Relaxed structures: P4mm PbTiO3(100) on R3m BaTiO3(11-20)

3 cells of PbTiO3(100) on 2 of BaTiO3(11-20), with [001] along [1-10-1]; the film is strained by −3.0% and −3.3% in the plane and +2.7% along its normal. The learned potential PET-MAD placed the film on the substrate, for up to three pairs of terminations. DFT then relaxed up to 6 Å on each side of the interface, with the rest of the substrate held and the rest of the film rigid, and the same atoms of each slab alone.

The interface (14 Ba, 87 O, 15 Pb and 29 Ti atoms), relaxed in r2SCAN+rVV10:
145
Lattice="4.0016 0 0 0.0307 11.3289 0 0 0 53.76" pbc="T T F"
O 1.975 4.232 7.263
O 1.99 9.896 7.263
Ba 3.998 5.642 8.295
Ba 4.013 11.307 8.295
O 3.96 2.667 8.438
O 3.976 8.331 8.438
Ti 2.004 3.031 8.518
Ti 2.02 8.695 8.518
O 1.957 1.244 9.779
O 1.973 6.909 9.779
O 1.97 4.158 9.929
O 1.986 9.822 9.929
Ti 2.058 0.079 11.236
O 3.941 5.612 11.24
Ti 2.073 5.744 11.236
O 3.956 11.277 11.24
Ba 4.006 2.823 11.293
Ba 4.021 8.488 11.293
O 1.961 1.338 12.658
O 1.969 4.17 12.693
O 1.977 7.002 12.658
O 1.984 9.834 12.693
O 3.941 2.771 14.089
Ti 2.047 2.886 14.089
Ba 4.014 5.661 14.089
O 3.957 8.436 14.089
Ti 2.062 8.551 14.089
Ba 4.03 11.325 14.089
O 1.961 1.338 15.52
O 1.969 4.17 15.485
O 1.977 7.002 15.52
O 1.984 9.834 15.485
Ti 2.039 0.054 16.916
Ba 4.007 2.829 16.916
O 3.949 5.604 16.916
Ti 2.054 5.718 16.916
Ba 4.022 8.493 16.916
O 3.964 11.268 16.916
O 1.961 1.338 18.311
O 1.969 4.17 18.346
O 1.977 7.002 18.311
O 1.984 9.834 18.346
O 3.941 2.771 19.742
Ti 2.047 2.886 19.742
Ba 4.014 5.661 19.742
O 3.957 8.436 19.742
Ti 2.062 8.551 19.742
Ba 4.03 11.325 19.742
O 1.97 4.146 21.109
O 1.981 9.86 21.142
O 1.961 1.34 21.199
O 1.962 7.059 21.227
Ba 0.008 2.897 22.428
Ti 2.088 0.009 22.523
O 3.906 5.669 22.572
Ba 0.037 8.467 22.586
O 3.94 11.266 22.554
Ti 2.09 5.812 22.737
O 1.906 1.19 24.038
O 1.916 4.267 23.962
O 2 9.839 23.977
O 1.962 7.072 24.105
Ti 2.047 2.779 24.985
O 3.901 2.7 25.059
Ti 2.113 8.664 25.308
O 3.919 8.478 25.482
Ba 3.994 0.098 25.841
Ba 3.959 4.928 26.662
O 1.981 10.04 26.7
O 1.881 2.996 26.762
O 1.881 4.9 28.398
O 1.849 0.963 28.612
Ti 2.094 10.31 28.578
Ti 2.054 2.822 28.688
O 3.863 2.974 28.74
O 3.901 10.435 28.702
O 3.896 6.649 28.752
O 1.854 8.479 28.881
Ti 2.098 6.635 29.056
Pb 0.155 0.883 30.52
O 1.852 2.942 30.676
Pb 0.157 8.628 30.682
O 1.861 10.441 30.722
Pb 0.094 4.599 30.819
O 1.884 6.51 30.83
O 1.772 0.977 32.734
Ti 2.051 2.821 32.737
O 3.852 2.881 32.698
O 1.802 8.514 32.712
Ti 2.079 10.409 32.697
O 3.873 10.415 32.712
O 1.782 4.727 32.773
Ti 2.084 6.62 32.812
O 3.869 6.619 32.786
Pb 0.179 0.906 34.734
O 1.818 2.874 34.733
Pb 0.189 4.683 34.734
O 1.828 6.65 34.733
Pb 0.199 8.459 34.734
O 1.838 10.426 34.733
O 1.768 0.977 36.731
Ti 2.063 2.826 36.734
O 3.848 2.913 36.735
O 1.778 4.753 36.731
Ti 2.073 6.603 36.734
O 3.858 6.69 36.735
O 1.789 8.529 36.731
Ti 2.083 10.379 36.734
O 3.868 10.466 36.735
Pb 0.179 0.906 38.735
O 1.818 2.874 38.734
Pb 0.189 4.683 38.735
O 1.828 6.65 38.734
Pb 0.199 8.459 38.735
O 1.838 10.426 38.734
O 1.768 0.977 40.732
Ti 2.063 2.826 40.735
O 3.848 2.913 40.736
O 1.778 4.753 40.732
Ti 2.073 6.603 40.735
O 3.858 6.69 40.736
O 1.789 8.529 40.732
Ti 2.083 10.379 40.735
O 3.868 10.466 40.736
Pb 0.195 0.943 42.697
O 1.81 2.864 42.715
Pb 0.205 4.719 42.697
O 1.821 6.64 42.715
Pb 0.215 8.495 42.697
O 1.831 10.417 42.715
O 1.73 0.969 44.734
O 1.74 4.745 44.734
O 1.75 8.521 44.734
Ti 2.077 2.855 44.766
O 3.859 2.862 44.758
Ti 2.087 6.631 44.766
O 3.869 6.638 44.758
Ti 2.097 10.408 44.766
O 3.879 10.414 44.758
Pb 0.353 0.974 46.664
O 1.793 2.857 46.654
Pb 0.364 4.75 46.664
O 1.803 6.634 46.654
Pb 0.374 8.527 46.664
O 1.813 10.41 46.654

The strained slab of P4mm PbTiO3(100) alone (45 O, 15 Pb and 15 Ti atoms), relaxed in r2SCAN+rVV10:
75
Lattice="4.0016 0 0 0.0307 11.3289 0 0 0 32" pbc="T T F"
O 1.772 1.047 6.994
O 1.782 4.824 7.002
O 1.792 8.601 6.997
Ti 2.007 2.932 7.239
O 3.805 2.936 7.187
Ti 2.017 6.712 7.239
O 3.815 6.712 7.186
Ti 2.028 10.488 7.239
O 3.825 10.489 7.188
Pb 0.047 1.044 8.963
Pb 0.056 4.82 8.951
Pb 0.067 8.597 8.957
O 1.823 2.933 9.083
O 1.834 6.714 9.083
O 1.844 10.491 9.083
O 1.741 1.048 11.086
Ti 2.025 2.927 11.12
O 3.811 2.94 11.095
O 1.752 4.824 11.085
Ti 2.035 6.702 11.119
O 3.821 6.718 11.096
O 1.762 8.601 11.086
Ti 2.045 10.478 11.12
O 3.832 10.495 11.095
Pb 0.139 0.991 13.079
O 1.778 2.958 13.078
Pb 0.149 4.767 13.079
O 1.788 6.734 13.078
Pb 0.159 8.543 13.079
O 1.798 10.511 13.078
O 1.728 1.061 15.076
Ti 2.022 2.911 15.079
O 3.807 2.998 15.08
O 1.738 4.837 15.076
Ti 2.033 6.687 15.079
O 3.818 6.774 15.08
O 1.748 8.614 15.076
Ti 2.043 10.463 15.079
O 3.828 10.55 15.08
Pb 0.139 0.991 17.08
O 1.778 2.958 17.079
Pb 0.149 4.767 17.08
O 1.788 6.734 17.079
Pb 0.159 8.543 17.08
O 1.798 10.511 17.079
O 1.728 1.061 19.077
Ti 2.022 2.911 19.08
O 3.807 2.998 19.081
O 1.738 4.837 19.077
Ti 2.033 6.687 19.08
O 3.818 6.774 19.081
O 1.748 8.614 19.077
Ti 2.043 10.463 19.08
O 3.828 10.55 19.081
Pb 0.154 1.027 21.042
Pb 0.165 4.803 21.042
Pb 0.175 8.58 21.042
O 1.77 2.949 21.06
O 1.78 6.725 21.06
O 1.791 10.501 21.06
O 1.69 1.053 23.079
Ti 2.037 2.939 23.111
O 3.819 2.946 23.103
O 1.7 4.83 23.079
Ti 2.047 6.716 23.111
O 3.829 6.723 23.103
O 1.71 8.606 23.079
Ti 2.057 10.492 23.111
O 3.839 10.499 23.103
Pb 0.313 1.058 25.009
O 1.753 2.942 24.999
Pb 0.324 4.835 25.009
O 1.763 6.718 24.999
Pb 0.334 8.611 25.009
O 1.773 10.494 24.999

The interface (14 Ba, 87 O, 15 Pb and 29 Ti atoms), relaxed in r2SCAN+rVV10:
145
Lattice="4.0016 0 0 0.0307 11.3289 0 0 0 53.76" pbc="T T F"
O 1.975 4.232 7.036
O 1.99 9.896 7.036
Ba 3.998 5.642 8.068
Ba 4.013 11.307 8.068
O 3.96 2.667 8.211
O 3.976 8.331 8.211
Ti 2.004 3.031 8.291
Ti 2.02 8.695 8.291
O 1.957 1.244 9.551
O 1.973 6.909 9.551
O 1.97 4.158 9.702
O 1.986 9.822 9.702
Ti 2.058 0.079 11.009
O 3.941 5.612 11.013
Ti 2.073 5.744 11.009
O 3.956 11.277 11.013
Ba 4.006 2.823 11.066
Ba 4.021 8.488 11.066
O 1.961 1.338 12.431
O 1.977 7.002 12.431
O 1.969 4.17 12.466
O 1.984 9.834 12.466
O 3.941 2.771 13.861
Ti 2.047 2.886 13.861
Ba 4.014 5.661 13.861
O 3.957 8.436 13.861
Ti 2.062 8.551 13.861
Ba 4.03 11.325 13.861
O 1.961 1.338 15.292
O 1.969 4.17 15.257
O 1.977 7.002 15.292
O 1.984 9.834 15.257
Ti 2.039 0.054 16.688
Ba 4.007 2.829 16.688
O 3.949 5.604 16.688
Ti 2.054 5.718 16.688
Ba 4.022 8.493 16.688
O 3.964 11.268 16.688
O 1.961 1.338 18.084
O 1.969 4.17 18.119
O 1.977 7.002 18.084
O 1.984 9.834 18.119
O 3.941 2.771 19.515
Ti 2.047 2.886 19.515
Ba 4.014 5.661 19.515
O 3.957 8.436 19.515
Ti 2.062 8.551 19.515
Ba 4.03 11.325 19.515
O 1.968 4.154 20.876
O 1.982 9.834 20.895
O 1.963 1.331 20.992
O 1.976 7.018 21
Ba 4.008 2.814 22.269
Ba 0.025 8.449 22.321
Ti 2.068 0.039 22.363
O 3.933 5.603 22.359
Ti 2.084 5.739 22.413
O 3.949 11.253 22.373
O 1.971 4.106 23.61
O 1.992 9.767 23.66
O 1.942 1.197 23.865
O 1.963 6.86 23.899
Ti 2.032 2.946 24.953
O 3.938 2.666 25.069
Ti 2.05 8.641 25.06
O 3.959 8.316 25.163
Ba 4.012 11.304 25.394
Ba 3.993 5.593 25.625
O 1.959 4.112 26.302
O 1.98 9.881 26.32
O 0.328 1.397 28.634
O 0.322 5.27 28.62
Pb 1.913 3.413 28.676
Pb 1.787 7.219 28.763
O 0.34 9.051 28.765
Pb 1.949 10.77 28.758
Ti 0.077 1.461 30.495
O 2.272 5.276 30.547
O 2.276 1.45 30.631
O 0.348 3.359 30.613
Ti 0.066 5.237 30.573
O 0.403 7.127 30.598
O 2.277 8.976 30.618
Ti 0.08 9.036 30.694
O 0.379 10.903 30.705
Pb 1.926 3.34 32.634
O 0.315 5.25 32.621
O 0.325 1.476 32.667
Pb 1.965 7.121 32.691
O 0.33 8.973 32.657
Pb 1.982 11.012 32.665
O 2.286 1.41 34.632
Ti 0.069 1.497 34.631
O 0.364 3.347 34.628
O 2.296 5.186 34.632
Ti 0.08 5.273 34.631
O 0.374 7.123 34.628
Ti 0.09 9.05 34.631
O 2.307 8.963 34.632
O 0.384 10.899 34.628
O 0.314 1.45 36.631
Pb 1.953 3.417 36.632
O 0.325 5.226 36.631
Pb 1.964 7.193 36.632
O 0.335 9.002 36.631
Pb 1.974 10.97 36.632
O 2.286 1.41 38.633
Ti 0.069 1.497 38.632
O 0.364 3.347 38.629
O 2.296 5.186 38.633
Ti 0.08 5.273 38.632
O 0.374 7.123 38.629
Ti 0.09 9.05 38.632
O 2.307 8.963 38.633
O 0.384 10.899 38.629
O 0.314 1.45 40.632
Pb 1.953 3.417 40.633
O 0.325 5.226 40.632
Pb 1.964 7.193 40.633
O 0.335 9.002 40.632
Pb 1.974 10.97 40.633
Ti 0.067 1.483 42.59
O 2.284 1.462 42.612
O 0.355 3.357 42.614
O 2.294 5.238 42.612
Ti 0.077 5.26 42.59
O 0.366 7.133 42.614
Ti 0.087 9.036 42.59
O 2.304 9.014 42.612
O 0.376 10.909 42.614
O 0.272 1.468 44.619
O 0.283 5.244 44.619
O 0.293 9.021 44.619
Pb 2.027 3.37 44.738
Pb 2.037 7.146 44.738
Pb 2.048 10.923 44.738
Ti 0.077 1.478 46.466
O 2.283 1.47 46.53
O 2.294 5.246 46.53
Ti 0.087 5.254 46.466
Ti 0.097 9.031 46.466
O 2.304 9.022 46.53
O 0.314 3.358 46.719
O 0.324 7.134 46.719
O 0.334 10.91 46.719

The strained slab of P4mm PbTiO3(100) alone (45 O, 15 Pb and 15 Ti atoms), relaxed in r2SCAN+rVV10:
75
Lattice="4.0016 0 0 0.0307 11.3289 0 0 0 32" pbc="T T F"
O 0.344 1.476 6.999
Pb 1.792 3.361 6.988
O 0.354 5.252 6.999
Pb 1.803 7.138 6.988
O 0.364 9.028 6.999
Pb 1.813 10.914 6.988
Ti 0.074 1.477 8.89
O 2.285 1.47 8.895
O 0.414 3.363 8.919
O 2.295 5.247 8.894
Ti 0.084 5.253 8.89
O 0.424 7.139 8.919
Ti 0.094 9.03 8.89
O 2.305 9.023 8.895
O 0.435 10.915 8.92
O 0.331 1.467 10.94
O 0.341 5.244 10.94
O 0.352 9.02 10.94
Pb 1.961 3.388 10.957
Pb 1.971 7.164 10.957
Pb 1.981 10.94 10.957
O 2.301 1.419 12.921
Ti 0.085 1.505 12.921
O 0.379 3.355 12.918
O 2.312 5.195 12.921
Ti 0.095 5.282 12.921
O 0.389 7.131 12.918
O 2.322 8.971 12.921
Ti 0.105 9.058 12.921
O 0.4 10.907 12.918
O 0.33 1.458 14.921
Pb 1.968 3.425 14.922
O 0.34 5.234 14.921
Pb 1.979 7.201 14.922
O 0.35 9.011 14.921
Pb 1.989 10.978 14.922
O 2.301 1.419 16.923
Ti 0.085 1.505 16.922
O 0.379 3.355 16.919
O 2.312 5.195 16.923
Ti 0.095 5.282 16.922
O 0.389 7.131 16.919
O 2.322 8.971 16.923
Ti 0.105 9.058 16.922
O 0.4 10.907 16.919
O 0.33 1.458 18.922
Pb 1.968 3.425 18.923
O 0.34 5.234 18.922
Pb 1.979 7.201 18.923
O 0.35 9.011 18.922
Pb 1.989 10.978 18.923
Ti 0.082 1.492 20.879
O 2.299 1.47 20.902
O 0.37 3.365 20.904
O 2.309 5.246 20.902
Ti 0.092 5.268 20.879
O 0.381 7.141 20.904
Ti 0.102 9.044 20.879
O 2.32 9.023 20.902
O 0.391 10.918 20.904
O 0.287 1.476 22.908
O 0.298 5.253 22.908
O 0.308 9.029 22.908
Pb 2.042 3.378 23.027
Pb 2.053 7.155 23.027
Pb 2.063 10.931 23.027
Ti 0.092 1.486 24.756
O 2.299 1.478 24.82
Ti 0.102 5.263 24.756
O 2.309 5.254 24.82
Ti 0.113 9.039 24.756
O 2.319 9.031 24.82
O 0.329 3.366 25.009
O 0.339 7.142 25.009
O 0.349 10.918 25.009
